Relaxed surfaces of Ba8Hf6O19 (P4/mmm)

Miller indices refer to the conventional cell with roughly a = 4.2 Å, c = 30.1 Å. A slab's termination, or an adsorbate's site, needn't be the most stable one. Unless it was free, the lattice is the bulk crystal's, which may come from another functional.

A (001) slab (16 Ba, 12 Hf and 38 O atoms), relaxed in r2SCAN:
66
Lattice="4.1738 0 0 0 8.3477 0 0 0 45.9547" pbc="T T F"
Ba 2.087 2.087 7.979
O 2.087 0.082 9.973
O 0 2.087 10.013
O 2.087 4.092 9.973
Hf 0 4.213 10.063
O 0 6.261 10.132
Hf 0 8.308 10.063
Ba 2.087 2.087 11.928
Ba 2.087 6.261 11.911
O 0 0.036 12.077
O 0 4.138 12.077
O 2.087 2.087 14.615
O 2.087 6.261 14.602
Ba 0 0.004 14.746
Ba 0 4.169 14.746
O 2.087 0 16.706
O 0 2.087 16.711
Hf 2.087 2.087 16.685
O 2.087 4.174 16.706
O 0 6.261 16.703
Hf 2.087 6.261 16.678
O 2.087 2.087 18.801
Ba 0 4.175 18.817
O 2.087 6.261 18.796
Ba 0 8.347 18.817
O 2.087 0 20.888
O 0 2.087 20.89
Hf 2.087 2.087 20.886
O 2.087 4.174 20.888
O 0 6.261 20.886
Hf 2.087 6.261 20.884
Ba 0 0 22.977
O 2.087 2.087 22.979
Ba 0 4.174 22.977
O 2.087 6.261 22.976
O 2.087 0 25.067
O 0 2.087 25.069
Hf 2.087 2.087 25.071
O 2.087 4.174 25.067
O 0 6.261 25.065
Hf 2.087 6.261 25.069
Ba 0 0.001 27.137
Ba 0 4.173 27.137
O 2.087 2.087 27.158
O 2.087 6.261 27.154
O 2.087 0 29.248
O 2.087 4.173 29.248
O 0 6.261 29.244
O 0 2.087 29.252
Hf 2.087 2.087 29.276
Hf 2.087 6.261 29.269
Ba 0 4.178 31.209
Ba 0 8.343 31.209
O 2.087 6.261 31.34
O 2.087 2.087 31.353
O 0 4.21 33.878
O 0 8.312 33.878
Ba 2.087 2.087 34.044
Ba 2.087 6.261 34.027
O 0 2.087 35.823
Hf 0 0.039 35.892
Hf 0 4.135 35.892
O 0 6.261 35.942
O 2.087 4.256 35.982
O 2.087 8.265 35.982
Ba 2.087 6.261 37.976

A (111) slab (32 Ba, 24 Hf and 76 O atoms), relaxed in r2SCAN with the first 56 atoms held:
132
Lattice="5.9027 0 0 2.9514 30.2988 0 0 0 29.4255" pbc="T T F"
Hf 5.903 1.532 12.309
O 4.427 16.654 12.306
O 7.378 16.654 12.306
Ba 2.951 3.452 12.497
O 5.903 3.589 12.51
O 4.427 20.815 12.714
O 7.378 20.815 12.714
O 2.951 6.099 12.756
Ba 5.903 6.24 12.77
Hf 2.951 8.167 12.958
O 2.951 10.271 13.164
Ba 5.903 10.291 13.166
Hf 2.951 12.348 13.368
O 4.427 27.503 13.368
O 7.378 27.503 13.368
O 2.951 14.431 13.571
Ba 5.903 14.431 13.571
O 1.476 1.358 13.775
O 4.427 1.358 13.775
Hf 2.951 16.513 13.775
O 2.951 18.59 13.978
Ba 5.903 18.571 13.977
Hf 2.951 20.694 14.184
O 1.476 8.046 14.429
O 4.427 8.046 14.429
Ba 5.903 22.621 14.373
O 2.951 22.762 14.387
O 5.903 25.272 14.632
Ba 2.951 25.41 14.646
O 1.476 12.207 14.836
O 4.427 12.207 14.836
Hf 5.903 27.329 14.834
Ba 2.951 29.436 15.04
Hf 2.951 1.245 15.246
O 4.427 16.367 15.244
O 7.378 16.367 15.244
Ba 5.903 3.164 15.434
O 2.951 3.302 15.448
O 5.903 5.811 15.693
Ba 2.951 5.953 15.707
O 4.427 20.527 15.651
O 7.378 20.527 15.651
Hf 5.903 7.88 15.896
Ba 2.951 10.003 16.104
O 5.903 9.984 16.102
Hf 5.903 12.061 16.305
O 4.427 27.216 16.305
O 7.378 27.216 16.305
Ba 2.951 14.143 16.509
O 5.903 14.143 16.509
O 1.476 1.07 16.712
O 4.427 1.07 16.712
Hf 5.903 16.226 16.713
Ba 2.951 18.283 16.914
O 5.903 18.303 16.916
Hf 5.903 20.407 17.122
O 4.495 1.844 8.197
O 1.475 1.92 8.192
Ba 5.913 3.837 8.933
O 4.098 8.657 8.943
Ba 0.102 0.079 9.011
Hf 2.997 2.131 9.383
O 4.121 12.779 9.367
O 6.122 6.604 9.697
O 1.769 16.945 9.669
O 3.058 4.042 9.762
Ba 2.859 6.585 9.816
Hf 5.684 8.532 10.037
Ba 2.9 10.622 10.112
O 6.096 10.637 10.103
O 7.705 21.111 10.086
Hf 5.688 12.657 10.468
Ba 2.959 14.761 10.556
O 5.889 14.755 10.568
O 4.6 27.776 10.604
Hf 6.143 16.815 10.818
O 1.545 1.497 10.915
O 4.37 1.508 10.927
Ba 2.995 18.894 10.915
O 5.724 18.895 10.89
Hf 6.144 20.971 11.213
O 1.588 8.408 11.414
Ba 3.038 22.969 11.405
O 5.728 22.956 11.403
Ba 5.961 25.702 11.584
O 4.576 8.346 11.651
O 1.624 12.596 11.76
O 2.798 25.58 11.805
Hf 3.141 27.623 11.879
O 4.608 12.445 12.081
Ba 5.926 29.749 12.073
O 8.76 29.663 12.081
O 1.645 7.81 17.206
Ba 2.921 22.312 17.303
O 5.881 22.462 17.319
Ba 5.894 25.028 17.41
O 4.582 7.777 17.509
O 1.656 11.89 17.59
O 2.972 25.016 17.651
Hf 2.95 27.052 17.804
O 4.587 11.959 17.944
O 4.249 16.153 18.01
Ba 5.896 29.109 17.983
Hf 5.884 1.089 18.056
O 5.994 3.015 18.328
Ba 2.905 3.115 18.342
O 7.219 16.016 18.338
O 4.259 20.216 18.417
O 3.135 5.658 18.674
Ba 5.834 5.695 18.733
O 7.231 20.213 18.714
Hf 2.752 7.665 18.807
O 3.139 9.718 19.155
Ba 5.866 9.726 19.169
Hf 2.746 11.788 19.198
O 7.383 26.922 19.282
O 4.385 27.042 19.307
Ba 5.901 13.845 19.535
O 2.952 13.858 19.464
Hf 3.155 15.932 19.603
O 1.172 7.525 19.915
O 2.757 17.983 19.952
Ba 5.935 17.951 19.974
Hf 3.15 20.058 20.014
O 2.8 22.08 20.238
O 5.735 24.591 20.176
O 1.196 11.684 20.325
Ba 5.969 21.981 20.351
Hf 5.874 26.469 20.421
Ba 2.955 24.624 20.541
O 4.703 15.827 20.733
O 4.714 19.965 21.14

A (001) slab (8 Ba, 6 Hf and 19 O atoms), relaxed in r2SCAN with the first 21 atoms held:
33
Lattice="4.1738 0 0 0 4.1738 0 0 0 43.4332" pbc="T T F"
Ba 0 0 12.112
O 2.087 0 14.182
O 0 2.087 14.182
Hf 2.087 2.087 14.179
Ba 0 0 16.272
O 2.087 2.087 16.272
O 2.087 0 18.361
O 0 2.087 18.361
Hf 2.087 2.087 18.364
Ba 0 0 20.431
O 2.087 2.087 20.451
O 2.087 0 22.542
O 0 2.087 22.542
Hf 2.087 2.087 22.565
Ba 0 0 24.501
O 2.087 2.087 24.643
O 0 0 27.165
Ba 2.087 2.087 27.303
Hf 0 0 29.232
O 2.087 0 29.262
O 0 2.087 29.262
O 2.087 2.087 7.929
Ba 0 0 8.035
O 2.087 0 9.99
O 0 2.087 9.99
Hf 2.087 2.087 9.957
O 2.087 2.087 12.1
Ba 2.087 2.087 31.374
Hf 0 0 33.527
O 2.087 0 33.46
O 0 2.087 33.46
O 0 0 35.515
Ba 2.087 2.087 35.478

A (101) slab (24 Ba, 18 Hf and 57 O atoms), relaxed in r2SCAN with the first 42 atoms held:
99
Lattice="4.1738 0 0 0 30.4422 0 0 0 29.6983" pbc="T T F"
O 0 3.573 12.322
O 2.087 18.789 12.321
O 0 20.86 12.608
Hf 2.087 20.883 12.611
Ba 0 6.211 12.687
O 2.087 22.941 12.896
O 2.087 8.152 12.956
Ba 0 10.242 13.245
Ba 2.087 25.576 13.261
O 2.087 12.293 13.529
O 0 27.517 13.529
Ba 0 14.363 13.816
Ba 2.087 29.584 13.816
O 0 1.208 14.102
O 2.087 16.433 14.102
Ba 2.087 3.149 14.37
Ba 0 18.483 14.386
O 2.087 5.784 14.735
O 2.087 20.574 14.675
Ba 0 22.515 14.944
Hf 2.087 7.842 15.02
O 0 7.866 15.023
O 2.087 9.937 15.31
O 0 25.153 15.309
O 0 12.006 15.596
Hf 2.087 12.004 15.596
Hf 0 27.2 15.592
O 2.087 27.231 15.597
O 2.087 14.077 15.883
O 2.087 0.922 16.169
Hf 0 0.953 16.173
O 0 16.147 16.169
Hf 2.087 16.149 16.17
O 0 3 16.456
O 2.087 18.216 16.456
O 0 20.288 16.742
Hf 2.087 20.311 16.746
Ba 0 5.638 16.822
O 2.087 22.369 17.031
O 2.087 7.579 17.09
Ba 0 9.67 17.38
Ba 2.087 25.004 17.395
O 2.087 2.137 8.007
Hf 0 2.411 8.095
Ba 0 6.949 8.541
O 0 4.247 8.596
O 2.087 8.656 8.817
Ba 0 10.898 9.205
O 2.087 12.847 9.404
Ba 2.087 30.096 9.683
Ba 0 14.956 9.772
O 0 1.729 9.945
O 2.087 17.023 9.986
Ba 2.087 3.855 10.346
Ba 0 19.023 10.366
O 2.087 6.372 10.62
O 2.087 21.185 10.574
Hf 2.087 8.445 10.842
O 0 8.472 10.867
Ba 0 22.998 10.865
O 2.087 10.523 11.139
O 0 12.592 11.437
Hf 2.087 12.599 11.417
O 0 25.593 11.431
Hf 0 27.545 11.501
O 2.087 27.809 11.466
O 2.087 14.658 11.714
O 2.087 1.451 12.017
O 0 16.721 12.009
Hf 2.087 16.73 11.995
Hf 0 1.545 12.063
O 2.087 11.702 17.666
O 0 27.129 17.693
Ba 2.087 29.039 17.949
Ba 0 13.764 18.065
O 0 0.677 18.174
O 2.087 15.841 18.257
Ba 2.087 2.629 18.404
O 2.087 5.224 18.576
Ba 0 17.882 18.622
O 2.087 19.93 18.81
Hf 2.087 7.256 19.025
O 0 7.245 19.125
Ba 0 21.916 19.131
O 0 24.543 19.055
O 2.087 9.349 19.338
Hf 2.087 11.406 19.609
O 0 11.416 19.655
O 2.087 26.663 19.723
Hf 0 26.314 19.804
O 2.087 13.484 19.95
Hf 2.087 15.566 20.203
O 0 15.554 20.255
O 2.087 17.624 20.529
Hf 2.087 19.722 20.768
O 0 19.7 20.861
O 2.087 21.784 20.935
O 0 25.604 21.638
Ba 2.087 24.213 21.817

A (201) slab (40 Ba, 30 Hf and 95 O atoms), relaxed in r2SCAN with the first 67 atoms held:
165
Lattice="4.1738 0 0 0 60.4537 0 0 0 28.0035" pbc="T T F"
Ba 2.087 29.939 11.92
Hf 0 1.824 12.066
O 2.087 1.793 12.064
O 0 32.02 12.064
O 0 3.886 12.209
Ba 2.087 33.975 12.199
Ba 0 6.543 12.393
O 2.087 36.629 12.383
O 2.087 8.498 12.528
O 0 38.725 12.528
Hf 2.087 38.701 12.526
Ba 0 10.603 12.674
O 2.087 40.811 12.672
O 2.087 12.668 12.817
O 0 42.895 12.817
Hf 2.087 42.893 12.816
Ba 0 14.753 12.961
O 2.087 44.98 12.961
O 2.087 16.838 13.105
O 0 47.065 13.105
Hf 2.087 47.067 13.105
Ba 0 18.903 13.248
O 2.087 49.149 13.249
O 2.087 21.009 13.394
O 0 51.235 13.394
Hf 2.087 51.259 13.395
Ba 0 22.963 13.529
O 2.087 53.332 13.539
O 0 25.62 13.713
Ba 2.087 55.985 13.722
Hf 0 27.682 13.856
O 2.087 27.713 13.858
O 0 57.94 13.858
Ba 2.087 60.021 14.002
O 0 1.649 14.146
Hf 0 31.907 14.148
O 2.087 31.876 14.146
Ba 2.087 3.604 14.281
O 0 33.969 14.291
O 2.087 6.258 14.465
Ba 0 36.626 14.475
Hf 2.087 8.331 14.608
O 0 8.354 14.61
O 2.087 38.581 14.61
O 2.087 10.44 14.754
Ba 0 40.686 14.756
O 0 12.524 14.898
Hf 2.087 12.522 14.898
O 2.087 42.751 14.898
O 2.087 14.609 15.043
Ba 0 44.836 15.043
O 0 16.694 15.187
Hf 2.087 16.696 15.187
O 2.087 46.921 15.187
O 2.087 18.778 15.331
Ba 0 48.986 15.33
O 0 20.864 15.476
Hf 2.087 20.888 15.477
O 2.087 51.091 15.476
O 2.087 22.961 15.621
Ba 0 53.046 15.611
Ba 2.087 25.614 15.804
O 0 55.703 15.795
O 0 27.569 15.94
Hf 0 57.765 15.938
O 2.087 57.796 15.94
Ba 2.087 29.651 16.084
O 2.087 2.163 7.993
Hf 0 2.446 8.06
Ba 0 6.992 8.213
O 0 4.307 8.45
O 2.087 8.728 8.363
Ba 0 10.97 8.607
O 2.087 12.943 8.661
Ba 0 15.055 8.885
O 2.087 17.117 8.95
Ba 0 19.136 9.163
O 2.087 21.348 9.234
Ba 0 23.149 9.381
Hf 0 27.75 9.813
O 2.087 27.898 9.815
Ba 2.087 60.252 9.819
O 0 1.871 9.947
O 0 25.799 9.87
O 2.087 32.196 10.097
Hf 0 32.361 10.107
Ba 2.087 4.033 10.231
O 2.087 6.566 10.308
Hf 2.087 8.645 10.401
O 0 8.678 10.419
O 0 34.287 10.375
Ba 0 36.995 10.405
O 2.087 38.813 10.484
O 2.087 10.74 10.551
O 0 12.822 10.706
Hf 2.087 12.827 10.69
Ba 0 41.012 10.72
O 2.087 43.028 10.792
O 2.087 14.9 10.85
O 0 16.978 10.994
Hf 2.087 16.984 10.976
Ba 0 45.106 11.003
O 2.087 19.063 11.119
O 2.087 47.226 11.08
O 0 21.127 11.283
Hf 2.087 21.163 11.262
Ba 0 49.216 11.304
O 2.087 23.235 11.422
O 2.087 51.42 11.352
Ba 0 53.25 11.529
Ba 2.087 25.797 11.678
O 0 27.949 11.776
Hf 0 57.836 11.838
O 2.087 58.093 11.771
O 0 55.883 11.897
O 2.087 1.469 16.229
O 0 31.767 16.161
Ba 2.087 33.741 16.238
Hf 0 1.538 16.309
O 2.087 36.344 16.258
O 0 3.583 16.404
Ba 0 6.242 16.61
Hf 2.087 38.406 16.562
O 2.087 8.259 16.702
O 0 38.403 16.66
O 2.087 40.521 16.712
Ba 0 10.295 16.939
O 0 42.609 16.891
Hf 2.087 42.608 16.853
O 2.087 12.371 17.003
O 2.087 44.702 17.021
Hf 2.087 46.792 17.143
Ba 0 14.443 17.231
O 0 46.793 17.181
O 2.087 16.528 17.291
O 2.087 48.885 17.289
Hf 2.087 50.993 17.433
O 2.087 53.086 17.412
Ba 0 18.588 17.512
O 0 50.99 17.53
O 2.087 20.642 17.566
O 0 25.23 17.593
Ba 0 22.63 17.75
Ba 2.087 55.644 17.761
O 2.087 27.419 18.018
O 0 57.673 17.953
Hf 0 27.083 18.131
Ba 2.087 59.69 18.14
O 0 1.376 18.294
O 2.087 5.969 18.347
Ba 2.087 3.36 18.401
Hf 2.087 8.031 18.656
O 0 8.023 18.753
O 2.087 10.132 18.857
O 0 12.217 19.013
Hf 2.087 12.22 18.962
O 2.087 14.3 19.16
O 0 16.381 19.299
Hf 2.087 16.39 19.251
O 2.087 18.46 19.442
Hf 2.087 20.565 19.535
O 0 20.549 19.634
O 2.087 22.629 19.568
O 0 26.549 20.024
Ba 2.087 25.14 20.176

A (201) slab (40 Ba, 30 Hf and 95 O atoms), relaxed in r2SCAN with the first 61 atoms held:
165
Lattice="4.1738 0 0 0 60.4537 0 0 0 26.0656" pbc="T T F"
O 2.087 16.838 11.167
O 0 47.065 11.167
Hf 2.087 47.067 11.167
Ba 0 18.903 11.31
O 2.087 49.149 11.311
O 2.087 21.009 11.456
O 0 51.235 11.456
Hf 2.087 51.259 11.457
Ba 0 22.963 11.591
O 2.087 53.332 11.601
O 0 25.62 11.775
Ba 2.087 55.985 11.785
Hf 0 27.682 11.918
O 2.087 27.713 11.92
O 0 57.94 11.92
Ba 2.087 60.021 12.064
O 0 1.649 12.208
Hf 0 31.907 12.21
O 2.087 31.876 12.208
Ba 2.087 3.604 12.343
O 0 33.969 12.353
O 2.087 6.258 12.527
Ba 0 36.626 12.537
Hf 2.087 8.331 12.67
O 0 8.354 12.672
O 2.087 38.581 12.672
O 2.087 10.44 12.816
Ba 0 40.686 12.818
O 0 12.524 12.961
Hf 2.087 12.522 12.96
O 2.087 42.751 12.961
O 2.087 14.609 13.105
Ba 0 44.836 13.105
O 0 16.694 13.249
Hf 2.087 16.696 13.249
O 2.087 46.921 13.249
O 2.087 18.778 13.393
Ba 0 48.986 13.392
O 0 20.864 13.538
Hf 2.087 20.888 13.539
O 2.087 51.091 13.538
O 2.087 22.961 13.683
Ba 0 53.046 13.673
Ba 2.087 25.614 13.866
O 0 55.703 13.857
O 0 27.569 14.002
Hf 0 57.765 14
O 2.087 57.796 14.002
Ba 2.087 29.651 14.146
Hf 0 1.536 14.292
O 2.087 1.505 14.29
O 0 31.732 14.29
O 0 3.598 14.435
Ba 2.087 33.687 14.425
Ba 0 6.255 14.619
O 2.087 36.34 14.609
O 2.087 8.21 14.754
O 0 38.437 14.754
Hf 2.087 38.413 14.752
Ba 0 10.315 14.9
O 2.087 40.523 14.898
Ba 2.087 60.357 7.972
O 0 2.099 8.072
Ba 2.087 4.003 8.246
O 2.087 32.244 8.191
Hf 0 32.53 8.22
Ba 0 37.07 8.375
O 0 8.607 8.524
O 2.087 38.8 8.507
O 2.087 6.518 8.631
Hf 2.087 8.629 8.629
O 0 34.387 8.621
O 2.087 10.712 8.719
Ba 0 41.076 8.746
O 0 12.799 8.85
O 2.087 43.024 8.814
Hf 2.087 12.824 8.907
O 2.087 14.891 9.012
Ba 0 45.166 9.036
O 2.087 47.213 9.126
O 0 16.977 9.157
Hf 2.087 17.007 9.21
O 2.087 19.067 9.331
Ba 0 49.226 9.345
O 0 21.184 9.398
O 2.087 51.428 9.407
Hf 2.087 21.185 9.506
Ba 0 53.238 9.55
O 2.087 23.247 9.784
Ba 2.087 25.795 9.848
O 0 27.905 9.886
Ba 2.087 29.771 9.922
Hf 0 57.829 9.878
O 2.087 58.104 9.855
O 0 55.876 9.962
O 2.087 1.73 10.108
Hf 0 1.905 10.073
O 0 31.876 10.103
O 0 3.904 10.286
Ba 0 6.576 10.427
Ba 2.087 34.102 10.389
O 2.087 36.649 10.462
Hf 2.087 38.732 10.545
O 2.087 8.552 10.593
Ba 0 10.626 10.649
O 0 38.763 10.571
O 2.087 40.824 10.705
Hf 2.087 42.914 10.843
O 2.087 12.664 10.865
Ba 0 14.773 10.946
O 0 42.91 10.863
O 2.087 44.986 11.018
O 2.087 12.358 15.031
O 0 42.608 15.062
Hf 2.087 42.6 15.075
O 2.087 44.685 15.21
Ba 0 14.45 15.278
O 2.087 16.52 15.333
O 0 46.762 15.35
Hf 2.087 46.759 15.376
O 2.087 48.846 15.505
Ba 0 18.603 15.573
O 2.087 20.633 15.609
O 0 50.906 15.639
O 0 25.253 15.652
Hf 2.087 50.943 15.663
Ba 0 22.667 15.801
O 2.087 53.02 15.754
Ba 2.087 55.573 15.821
O 2.087 27.363 16.056
O 0 57.779 16.119
Hf 0 27.135 16.204
O 0 33.785 16.246
O 0 1.368 16.314
O 2.087 31.659 16.269
Hf 0 31.862 16.288
Ba 2.087 59.869 16.276
Ba 2.087 3.407 16.395
O 2.087 5.949 16.396
Hf 2.087 8.03 16.707
Ba 0 36.462 16.674
O 0 8 16.812
O 2.087 38.246 16.803
O 2.087 10.118 16.875
Ba 0 40.439 16.878
O 0 12.198 17.034
Hf 2.087 12.209 16.995
O 2.087 42.448 17.104
O 2.087 14.28 17.193
Ba 0 44.523 17.179
O 0 16.36 17.345
Hf 2.087 16.391 17.299
O 2.087 46.644 17.402
O 2.087 18.44 17.484
Ba 0 48.616 17.465
Hf 2.087 20.578 17.581
O 2.087 22.612 17.612
O 0 55.278 17.596
O 0 20.531 17.676
O 2.087 50.86 17.701
Ba 0 52.605 17.838
Hf 0 57.136 18.001
O 2.087 57.42 18.033
O 0 26.563 18.087
Ba 2.087 25.19 18.195

A (101) slab (24 Ba, 18 Hf and 57 O atoms), relaxed in r2SCAN with the first 38 atoms held:
99
Lattice="4.1738 0 0 0 30.4422 0 0 0 29.065" pbc="T T F"
O 0 3.573 12.322
O 2.087 18.789 12.321
O 0 20.86 12.608
Hf 2.087 20.883 12.611
Ba 0 6.211 12.687
O 2.087 22.941 12.896
O 2.087 8.152 12.956
Ba 0 10.242 13.245
Ba 2.087 25.576 13.261
O 2.087 12.293 13.529
O 0 27.517 13.529
Ba 0 14.363 13.816
Ba 2.087 29.584 13.816
O 0 1.208 14.102
O 2.087 16.433 14.102
Ba 2.087 3.149 14.37
Ba 0 18.483 14.386
O 2.087 5.784 14.735
O 2.087 20.574 14.675
Ba 0 22.515 14.944
Hf 2.087 7.842 15.02
O 0 7.866 15.023
O 2.087 9.937 15.31
O 0 25.153 15.309
O 0 12.006 15.596
Hf 2.087 12.004 15.596
Hf 0 27.2 15.592
O 2.087 27.231 15.597
O 2.087 14.077 15.883
O 2.087 0.922 16.169
Hf 0 0.953 16.173
O 0 16.147 16.169
Hf 2.087 16.149 16.17
O 0 3 16.456
O 2.087 18.216 16.456
O 0 20.288 16.742
Hf 2.087 20.311 16.746
Ba 0 5.638 16.822
O 2.087 2.163 8.054
Hf 0 2.445 8.087
O 0 4.267 8.616
Ba 0 6.957 8.58
O 2.087 8.652 8.809
Ba 2.087 26.486 8.98
Ba 0 10.926 9.237
O 2.087 12.818 9.396
O 0 28.042 9.412
Ba 2.087 30.18 9.696
Ba 0 15.001 9.805
O 0 1.682 9.927
O 2.087 16.985 9.979
Ba 2.087 3.864 10.366
Ba 0 19.055 10.377
O 2.087 6.376 10.611
O 2.087 21.107 10.569
Ba 0 22.934 10.786
O 0 8.467 10.863
Hf 2.087 8.456 10.851
O 2.087 10.521 11.141
O 0 25.704 11.216
O 0 12.585 11.432
Hf 2.087 12.61 11.428
Hf 0 27.711 11.417
O 2.087 27.823 11.433
O 2.087 14.656 11.713
O 2.087 1.471 12.018
O 0 16.713 12
Hf 2.087 16.743 12.009
Hf 0 1.537 12.068
O 2.087 22.402 16.868
O 2.087 7.603 17.086
Ba 2.087 24.793 17.322
Ba 0 9.641 17.481
O 2.087 11.666 17.672
O 0 27.224 17.726
Ba 2.087 29.185 17.959
Ba 0 13.752 18.05
O 0 0.651 18.166
O 2.087 15.776 18.231
Ba 2.087 2.681 18.41
O 2.087 5.188 18.54
Ba 0 17.889 18.598
O 2.087 19.867 18.791
Hf 2.087 7.249 19.024
O 0 7.192 19.117
O 0 24.738 19.085
O 2.087 9.285 19.367
Hf 2.087 11.4 19.624
Ba 0 22.012 19.628
Hf 0 26.544 19.551
O 0 11.342 19.661
O 2.087 26.884 19.769
O 2.087 13.403 19.959
O 0 15.45 20.215
Hf 2.087 15.519 20.186
O 2.087 17.497 20.521
O 0 19.551 20.824
Hf 2.087 19.608 20.764
O 2.087 21.567 20.971

A (101) slab (40 Ba, 30 Hf and 95 O atoms), relaxed in r2SCAN with the first 38 atoms held:
165
Lattice="4.1738 0 0 0 30.4422 0 0 0 37.3338" pbc="T T F"
O 0 3 16.456
O 2.087 18.216 16.456
O 0 20.288 16.742
Hf 2.087 20.311 16.746
Ba 0 5.638 16.822
O 2.087 22.369 17.031
O 2.087 7.579 17.09
Ba 0 9.67 17.38
Ba 2.087 25.004 17.395
O 2.087 11.72 17.663
O 0 26.945 17.664
Ba 0 13.79 17.95
Ba 2.087 29.012 17.95
O 0 0.636 18.236
O 2.087 15.861 18.237
Ba 2.087 2.577 18.505
Ba 0 17.911 18.52
O 2.087 20.002 18.81
O 2.087 5.212 18.869
Ba 0 21.942 19.078
O 0 7.293 19.157
Hf 2.087 7.27 19.154
O 2.087 9.365 19.444
O 0 24.581 19.443
O 0 11.434 19.731
Hf 2.087 11.432 19.73
Hf 0 26.628 19.727
O 2.087 26.659 19.731
O 2.087 13.504 20.017
Hf 0 0.38 20.307
O 2.087 0.35 20.303
O 0 15.574 20.304
Hf 2.087 15.577 20.304
O 0 2.428 20.591
O 2.087 17.644 20.59
O 0 19.715 20.877
Hf 2.087 19.738 20.88
Ba 0 5.066 20.956
O 2.087 2.191 8.053
Hf 0 2.463 8.107
O 0 4.287 8.646
Ba 0 6.953 8.568
O 2.087 8.691 8.818
Ba 2.087 26.529 8.897
Ba 0 10.914 9.221
O 2.087 12.858 9.404
O 0 27.991 9.41
Ba 2.087 30.188 9.703
Ba 0 14.971 9.797
O 0 1.694 9.931
O 2.087 16.984 9.98
Ba 2.087 3.867 10.403
Ba 0 19.026 10.357
O 2.087 21.082 10.545
O 2.087 6.405 10.616
Ba 0 22.96 10.722
Hf 2.087 8.475 10.84
O 0 8.499 10.877
O 2.087 10.541 11.145
O 0 25.658 11.297
O 0 12.599 11.443
Hf 2.087 12.616 11.425
Hf 0 27.677 11.421
O 2.087 27.785 11.416
O 2.087 14.658 11.737
O 2.087 1.454 12.016
O 0 16.713 12.015
Hf 2.087 16.736 12.001
Hf 0 1.523 12.081
O 0 3.549 12.33
O 2.087 18.777 12.317
O 0 20.816 12.595
Hf 2.087 20.882 12.557
Ba 0 6.297 12.699
O 2.087 22.936 12.85
O 2.087 8.166 12.961
Ba 2.087 25.509 13.205
Ba 0 10.28 13.269
O 2.087 12.284 13.53
O 0 27.552 13.544
Ba 2.087 29.531 13.818
Ba 0 14.38 13.851
O 0 1.185 14.094
O 2.087 16.423 14.106
Ba 2.087 3.176 14.406
Ba 0 18.483 14.409
O 2.087 5.775 14.722
O 2.087 20.579 14.679
Ba 0 22.475 14.934
O 0 7.853 15.018
Hf 2.087 7.86 15.023
O 2.087 9.932 15.311
O 0 25.143 15.326
O 0 11.999 15.589
Hf 2.087 12.014 15.6
Hf 0 27.161 15.57
O 2.087 27.237 15.603
O 2.087 14.074 15.878
O 2.087 0.923 16.162
Hf 0 0.956 16.19
O 0 16.141 16.163
Hf 2.087 16.154 16.175
O 2.087 21.831 21.123
O 2.087 7.007 21.201
Ba 0 9.108 21.524
Ba 2.087 24.39 21.53
O 2.087 11.131 21.784
O 0 26.394 21.829
Ba 0 13.225 22.103
Ba 2.087 28.488 22.094
O 0 0.03 22.336
O 2.087 15.251 22.359
Ba 2.087 2.058 22.614
Ba 0 17.344 22.707
O 2.087 4.647 22.911
O 2.087 19.422 22.936
Hf 2.087 6.712 23.244
O 0 6.704 23.254
Ba 0 21.262 23.285
O 2.087 8.778 23.518
O 0 24.078 23.694
O 0 10.823 23.843
Hf 2.087 10.85 23.834
Hf 0 26.09 23.863
O 2.087 26.173 23.927
O 2.087 12.896 24.121
O 0 14.957 24.413
Hf 2.087 14.988 24.416
O 2.087 30.252 24.408
Hf 0 30.333 24.475
O 0 1.905 24.65
O 2.087 17.035 24.683
O 0 19.098 24.965
Ba 0 4.501 25.088
Hf 2.087 19.146 25.084
O 2.087 21.208 25.188
O 2.087 6.462 25.329
Ba 2.087 23.68 25.611
Ba 0 8.482 25.717
O 2.087 10.504 25.916
O 0 26.092 26.02
Ba 2.087 28.044 26.22
Ba 0 12.575 26.289
O 2.087 14.615 26.486
O 0 30.109 26.473
Ba 2.087 1.535 26.719
O 2.087 4.058 26.807
Ba 0 16.687 26.883
O 2.087 18.68 27.079
Hf 2.087 6.104 27.269
O 0 6.063 27.366
O 0 23.593 27.384
O 2.087 8.143 27.622
Hf 0 25.415 27.839
O 0 10.195 27.902
Hf 2.087 10.23 27.867
Ba 0 20.907 28.025
O 2.087 25.731 28.047
O 2.087 12.243 28.214
Hf 2.087 14.33 28.438
O 0 14.288 28.46
O 2.087 16.318 28.799
O 0 18.37 29.102
Hf 2.087 18.412 29.055
O 2.087 20.371 29.304
